Relaxed structures: Fm-3m SrF2(111) on P-3m1 CaMg2Sb2(0001)

4 cells of SrF2(111) on 3 of CaMg2Sb2(0001), with [1-10] along [1-100]; the film is strained by −1.3% and −1.3% in the plane and +1.2% along its normal. The learned potential PET-MAD placed the film on the substrate, for up to three pairs of terminations. DFT then relaxed up to 6 Å on each side of the interface, with the rest of the substrate held and the rest of the film rigid, and the same atoms of each slab alone.

The interface (9 Ca, 48 F, 18 Mg, 18 Sb and 24 Sr atoms), relaxed in r2SCAN+rVV10:
117
Lattice="0 8.0572 0 -6.9777 -4.0286 0 0 0 56" pbc="T T F"
Mg -4.655 -2.681 7.569
Mg -2.329 1.347 7.569
Mg -0.003 5.376 7.569
Sb -2.327 -1.34 8.163
Sb -4.653 2.689 8.163
Sb -0.001 2.689 8.163
Ca -6.974 -4.027 10.12
Ca -4.648 0.002 10.12
Ca -2.322 4.031 10.12
Sb -4.652 -2.686 11.947
Sb -2.326 1.343 11.947
Sb 0 5.371 11.947
Mg -2.326 -1.343 12.874
Mg -4.652 2.686 12.874
Mg 0 2.686 12.874
Mg -4.652 -2.686 14.852
Mg -2.326 1.343 14.852
Mg 0 5.371 14.852
Sb -2.326 -1.343 15.78
Sb -4.652 2.686 15.78
Sb 0 2.686 15.78
Ca -4.652 0 17.632
Ca 0 0 17.632
Ca -2.326 4.029 17.632
Sb -4.652 -2.686 19.485
Sb -2.326 1.343 19.485
Sb 0 5.371 19.485
Mg -2.326 -1.343 20.412
Mg -4.652 2.686 20.412
Mg 0 2.686 20.412
Mg -4.652 -2.686 22.39
Mg -2.326 1.343 22.39
Mg 0 5.371 22.39
Sb -6.967 -1.346 23.315
Sb -4.652 2.694 23.315
Sb -2.33 6.707 23.315
Ca -4.65 -0.031 25.15
Ca -2.349 4.043 25.149
Ca -6.947 4.039 25.151
Sb -2.322 1.343 26.774
Sb -6.976 1.338 26.867
Sb -4.652 5.37 27.839
Mg -2.096 -1.189 27.869
Mg -4.628 2.408 27.869
Mg -0.245 2.802 27.872
F -1.424 -0.753 29.684
F -4.586 1.608 29.685
F -0.961 3.166 29.687
Sr -6.975 1.341 30.538
Sr -6.913 -2.778 30.892
Sr -3.594 -0.682 30.892
Sr -3.438 3.453 30.892
F -5.928 -0.502 31.544
F -5.902 3.168 31.544
F -2.116 5.385 31.544
F -2.323 1.34 31.596
F -4.649 5.369 31.685
F -3.469 -0.624 33.293
F -6.974 1.341 33.295
F -0.048 1.329 33.293
F -3.45 3.316 33.292
Sr -5.819 -0.678 34.1
Sr -5.804 3.35 34.1
Sr -2.322 5.377 34.1
Sr -2.322 1.341 34.175
F -4.648 1.34 34.974
F -1.159 3.355 34.974
F -4.648 5.369 34.974
F -1.159 7.383 34.974
F -5.812 -0.673 36.633
F -2.323 1.341 36.633
F -5.812 3.356 36.633
F -2.323 5.37 36.633
Sr -4.648 1.341 37.491
Sr -1.159 3.355 37.491
Sr -4.648 5.37 37.491
Sr -1.159 7.384 37.491
F -6.974 -2.688 38.349
F -3.485 -0.674 38.349
F -6.974 1.34 38.349
F -3.485 3.355 38.349
F -4.649 1.341 40.007
F -1.16 3.355 40.007
F -4.649 5.37 40.007
F -1.16 7.384 40.007
Sr -6.974 -2.687 40.865
Sr -3.485 -0.673 40.865
Sr -6.974 1.341 40.865
Sr -3.485 3.355 40.865
F -5.811 -0.674 41.723
F -2.322 1.34 41.723
F -5.811 3.355 41.723
F -2.322 5.369 41.723
F -6.975 -2.687 43.381
F -3.486 -0.673 43.381
F -6.975 1.341 43.381
F -3.486 3.355 43.381
Sr -5.816 -0.673 44.242
Sr -2.327 1.341 44.242
Sr -5.816 3.356 44.242
Sr -2.327 5.37 44.242
F -4.646 1.342 45.108
F -1.157 3.356 45.108
F -4.646 5.371 45.108
F -1.157 7.385 45.108
F -5.811 -0.676 46.736
F -2.322 1.338 46.736
F -5.811 3.352 46.736
F -2.322 5.367 46.736
Sr -4.648 1.337 47.603
Sr -1.159 3.351 47.603
Sr -4.648 5.366 47.603
Sr -1.159 7.38 47.603
F -6.971 -2.688 48.453
F -3.482 -0.674 48.453
F -6.971 1.341 48.453
F -3.482 3.355 48.453

The strained slab of Fm-3m SrF2(111) alone (48 F and 24 Sr atoms), relaxed in r2SCAN+rVV10:
72
Lattice="0 8.0572 0 -6.9777 -4.0286 0 0 0 32" pbc="T T F"
F -4.646 1.338 6.727
F -1.157 3.352 6.727
F -4.646 5.366 6.725
F -1.157 7.381 6.727
Sr -6.973 -2.69 7.577
Sr -3.483 -0.677 7.575
Sr -6.972 1.339 7.577
Sr -3.483 3.353 7.576
F -5.808 -0.674 8.444
F -2.32 1.338 8.443
F -5.809 3.352 8.444
F -2.319 5.367 8.442
F -6.973 -2.689 10.07
F -3.483 -0.675 10.068
F -6.972 1.34 10.07
F -3.483 3.355 10.069
Sr -5.809 -0.673 10.935
Sr -2.32 1.341 10.935
Sr -5.81 3.355 10.935
Sr -2.321 5.369 10.934
F -4.646 1.341 11.796
F -1.157 3.355 11.796
F -4.646 5.369 11.796
F -1.157 7.384 11.796
F -5.809 -0.673 13.455
F -2.321 1.342 13.455
F -5.809 3.356 13.455
F -2.321 5.37 13.455
Sr -4.646 1.341 14.313
Sr -1.157 3.356 14.313
Sr -4.646 5.37 14.313
Sr -1.157 7.384 14.313
F -6.972 -2.688 15.171
F -3.483 -0.673 15.171
F -6.972 1.341 15.171
F -3.483 3.355 15.171
F -4.646 1.342 16.829
F -1.158 3.356 16.829
F -4.646 5.37 16.829
F -1.158 7.385 16.829
Sr -6.972 -2.687 17.687
Sr -3.483 -0.673 17.687
Sr -6.972 1.342 17.687
Sr -3.483 3.356 17.687
F -5.809 -0.673 18.545
F -2.32 1.341 18.545
F -5.809 3.355 18.545
F -2.32 5.369 18.545
F -6.972 -2.687 20.203
F -3.483 -0.673 20.203
F -6.972 1.342 20.203
F -3.483 3.356 20.203
Sr -5.814 -0.672 21.064
Sr -2.325 1.342 21.064
Sr -5.814 3.356 21.064
Sr -2.325 5.37 21.064
F -4.644 1.342 21.929
F -1.155 3.357 21.929
F -4.644 5.371 21.929
F -1.155 7.385 21.929
F -5.808 -0.676 23.558
F -2.319 1.339 23.558
F -5.808 3.353 23.558
F -2.319 5.367 23.558
Sr -4.646 1.338 24.425
Sr -1.157 3.352 24.425
Sr -4.646 5.366 24.425
Sr -1.157 7.38 24.425
F -6.969 -2.687 25.275
F -3.48 -0.673 25.275
F -6.969 1.341 25.275
F -3.48 3.355 25.275
